Relaxed structures from a DFT study of CHC(O)CHCO adsorbed on Co(0001)

They can include metastable forms and reference structures, such as a clean host or a free molecule. Learned potentials proposed many of the starting structures, and made any amorphous part.

A slab (C4Co64H2O2, net moment 102.6 μB), relaxed in rev-vdW-DF2 with the first 32 atoms held:
72
Lattice="9.913 0 0 -4.9565 8.5849 0 0 0 22.5" pbc="T T F"
Co 0 1.431 6
Co 2.478 1.431 6
Co 4.957 1.431 6
Co 7.435 1.431 6
Co -1.239 3.577 6
Co 1.239 3.577 6
Co 3.717 3.577 6
Co 6.196 3.577 6
Co -2.478 5.723 6
Co 0 5.723 6
Co 2.478 5.723 6
Co 4.957 5.723 6
Co -3.717 7.87 6
Co -1.239 7.87 6
Co 1.239 7.87 6
Co 3.717 7.87 6
Co 1.239 0.715 8.001
Co 3.717 0.715 8.001
Co 6.196 0.715 8.001
Co 8.674 0.715 8.001
Co 0 2.862 8.001
Co 2.478 2.862 8.001
Co 4.957 2.862 8.001
Co 7.435 2.862 8.001
Co -1.239 5.008 8.001
Co 1.239 5.008 8.001
Co 3.717 5.008 8.001
Co 6.196 5.008 8.001
Co -2.478 7.154 8.001
Co 0 7.154 8.001
Co 2.478 7.154 8.001
Co 4.957 7.154 8.001
Co 0.004 1.381 10.018
Co 4.966 1.434 10.022
Co -1.275 3.605 9.974
Co 1.281 3.588 10
Co 3.718 3.573 10.048
Co 6.195 3.576 10.041
Co -2.49 5.738 10.012
Co 2.476 5.722 10.049
Co 4.952 5.724 10.038
Co -3.719 7.875 10.041
Co -1.222 7.851 10.045
Co 3.715 7.872 10.038
Co 2.478 1.424 10.054
Co 7.451 1.427 10.057
Co 0.01 5.728 10.066
Co 1.229 7.856 10.053
Co -0.044 2.88 11.768
Co 3.773 0.695 11.944
Co 6.204 0.711 11.966
Co 4.969 2.856 11.972
Co 7.441 2.879 12.03
Co 1.243 4.947 12.038
Co -1.264 5.014 11.985
Co 3.717 5.002 11.978
Co 6.194 5.015 11.968
Co -2.497 7.154 11.955
Co 2.505 7.166 11.97
Co 4.946 7.167 11.977
Co 1.282 0.693 12.081
Co 8.679 0.745 12.115
Co 2.522 2.813 12.057
Co -0.004 7.174 12.133
C -0.97 2.221 13.395
O 1.434 1.976 13.64
C -0.172 5.251 13.553
C 0.341 2.78 13.719
H 8.1 2.661 13.99
O -0.113 6.484 13.96
C 0.609 4.181 14.079
H 1.349 4.389 14.861

A slab (C4Co64H2O2, net moment 102.2 μB), relaxed in rev-vdW-DF2 with the first 32 atoms held:
72
Lattice="9.913 0 0 -4.9565 8.5849 0 0 0 22.5" pbc="T T F"
Co 0 1.431 6
Co 2.478 1.431 6
Co 4.957 1.431 6
Co 7.435 1.431 6
Co -1.239 3.577 6
Co 1.239 3.577 6
Co 3.717 3.577 6
Co 6.196 3.577 6
Co -2.478 5.723 6
Co 0 5.723 6
Co 2.478 5.723 6
Co 4.957 5.723 6
Co -3.717 7.87 6
Co -1.239 7.87 6
Co 1.239 7.87 6
Co 3.717 7.87 6
Co 1.239 0.715 8.001
Co 3.717 0.715 8.001
Co 6.196 0.715 8.001
Co 8.674 0.715 8.001
Co 0 2.862 8.001
Co 2.478 2.862 8.001
Co 4.957 2.862 8.001
Co 7.435 2.862 8.001
Co -1.239 5.008 8.001
Co 1.239 5.008 8.001
Co 3.717 5.008 8.001
Co 6.196 5.008 8.001
Co -2.478 7.154 8.001
Co 0 7.154 8.001
Co 2.478 7.154 8.001
Co 4.957 7.154 8.001
Co -0.025 1.43 10.025
Co 2.513 1.429 9.974
Co 4.962 1.415 10.039
Co 7.445 1.419 10.044
Co -1.236 3.574 10.04
Co 1.231 3.573 10.039
Co 3.729 3.582 10.018
Co 6.2 3.564 10.023
Co -2.471 5.729 10.044
Co 0.002 5.736 10.049
Co 2.482 5.723 10.027
Co 4.967 5.725 10.019
Co -3.703 7.866 10.047
Co 1.226 7.859 10.049
Co 3.726 7.879 10.048
Co -1.242 7.854 10.09
Co 1.283 0.854 11.905
Co 2.509 2.911 11.941
Co 6.202 4.949 11.944
Co 6.229 0.723 11.967
Co 3.684 0.766 12.029
Co 0.001 2.875 12.022
Co 4.958 2.852 11.961
Co 7.429 2.855 11.971
Co -1.232 4.989 11.961
Co 1.248 5.013 11.966
Co 3.72 5.005 11.954
Co 4.912 7.098 11.987
Co 2.487 7.154 11.959
Co 8.685 0.702 12.098
Co 0.022 7.149 12.089
Co -2.5 7.076 12.164
C 0.088 1.101 13.477
C -1.442 8.075 13.527
O -3.945 7.411 13.577
C 1.188 0.174 13.731
C 2.598 0.53 13.959
O -0.366 7.608 14.029
H 0.026 1.986 14.147
H 2.889 1.311 14.67

A slab (C4Co64H2O2, net moment 102.7 μB), relaxed in rev-vdW-DF2 with the first 32 atoms held:
72
Lattice="9.913 0 0 -4.9565 8.5849 0 0 0 22.5" pbc="T T F"
Co 0 1.431 6
Co 2.478 1.431 6
Co 4.957 1.431 6
Co 7.435 1.431 6
Co -1.239 3.577 6
Co 1.239 3.577 6
Co 3.717 3.577 6
Co 6.196 3.577 6
Co -2.478 5.723 6
Co 0 5.723 6
Co 2.478 5.723 6
Co 4.957 5.723 6
Co -3.717 7.87 6
Co -1.239 7.87 6
Co 1.239 7.87 6
Co 3.717 7.87 6
Co 1.239 0.715 8.001
Co 3.717 0.715 8.001
Co 6.196 0.715 8.001
Co 8.674 0.715 8.001
Co 0 2.862 8.001
Co 2.478 2.862 8.001
Co 4.957 2.862 8.001
Co 7.435 2.862 8.001
Co -1.239 5.008 8.001
Co 1.239 5.008 8.001
Co 3.717 5.008 8.001
Co 6.196 5.008 8.001
Co -2.478 7.154 8.001
Co 0 7.154 8.001
Co 2.478 7.154 8.001
Co 4.957 7.154 8.001
Co 0.003 1.427 10.031
Co 2.48 1.426 10.022
Co 4.958 1.428 10.026
Co -1.246 3.569 10.048
Co 1.24 3.584 10.04
Co 3.73 3.58 10.048
Co 6.21 3.572 10.044
Co -2.452 5.724 9.987
Co 0.017 5.716 10.044
Co -3.725 7.854 10.034
Co -1.239 7.871 10.027
Co 1.237 7.863 10.006
Co 3.725 7.854 10.045
Co 7.442 1.439 10.052
Co 2.494 5.715 10.052
Co 4.95 5.73 10.076
Co 6.193 0.665 11.944
Co 6.26 5.036 11.95
Co 1.24 0.72 11.957
Co 3.703 0.699 11.959
Co 8.672 0.71 11.962
Co 2.461 2.821 11.957
Co 4.959 2.801 11.982
Co -0.006 2.857 11.968
Co -1.227 5.009 11.961
Co 1.237 4.989 12.028
Co -2.471 7.139 11.952
Co -0.028 7.159 11.96
Co 2.412 7.188 11.991
Co 7.454 2.84 12.091
Co 3.703 4.931 12.145
Co 4.982 7.188 12.076
C 2.512 5.955 13.44
C 5.654 4.159 13.489
O 6.219 2.993 13.731
C 3.906 5.897 13.912
O 4.701 6.946 13.936
C 4.415 4.548 14.113
H 1.744 5.476 14.094
H 3.874 3.825 14.736

A slab (C4Co64H2O2, net moment 102.6 μB), relaxed in rev-vdW-DF2 with the first 32 atoms held:
72
Lattice="9.913 0 0 -4.9565 8.5849 0 0 0 22.5" pbc="T T F"
Co 0 1.431 6
Co 2.478 1.431 6
Co 4.957 1.431 6
Co 7.435 1.431 6
Co -1.239 3.577 6
Co 1.239 3.577 6
Co 3.717 3.577 6
Co 6.196 3.577 6
Co -2.478 5.723 6
Co 0 5.723 6
Co 2.478 5.723 6
Co 4.957 5.723 6
Co -3.717 7.87 6
Co -1.239 7.87 6
Co 1.239 7.87 6
Co 3.717 7.87 6
Co 1.239 0.715 8.001
Co 3.717 0.715 8.001
Co 6.196 0.715 8.001
Co 8.674 0.715 8.001
Co 0 2.862 8.001
Co 2.478 2.862 8.001
Co 4.957 2.862 8.001
Co 7.435 2.862 8.001
Co -1.239 5.008 8.001
Co 1.239 5.008 8.001
Co 3.717 5.008 8.001
Co 6.196 5.008 8.001
Co -2.478 7.154 8.001
Co 0 7.154 8.001
Co 2.478 7.154 8.001
Co 4.957 7.154 8.001
Co 0.009 1.437 10.031
Co 2.488 1.442 10.041
Co 7.442 1.43 10.033
Co -1.234 3.576 10.036
Co 1.255 3.568 10.038
Co 6.19 3.566 10.034
Co -2.476 5.717 10.024
Co 0.007 5.722 10.039
Co 2.489 5.715 10.033
Co 4.949 5.715 10.034
Co -3.708 7.876 10.034
Co -1.231 7.855 10.024
Co 1.24 7.867 10.029
Co 3.725 7.872 10.022
Co 4.953 1.442 10.05
Co 3.719 3.574 10.081
Co 6.214 5.006 11.948
Co 2.484 7.177 11.946
Co 4.969 7.173 11.947
Co 3.744 0.64 11.993
Co 1.233 0.699 12.001
Co 6.235 0.714 11.959
Co 8.691 0.722 11.96
Co -0.012 2.877 11.97
Co 7.445 2.855 11.973
Co -1.24 4.997 11.971
Co 1.22 5.014 11.961
Co 3.713 5.072 12.022
Co -2.486 7.115 11.956
Co 0.012 7.14 11.982
Co 5.008 2.853 12.061
Co 2.446 2.93 12.173
C 2.457 1.421 13.354
C 3.636 3.63 13.588
C 3.832 1.291 13.949
H 1.645 0.981 13.995
O 3.643 4.854 13.97
C 4.483 2.582 14.099
O 4.337 0.141 14.178
H 5.255 2.758 14.854
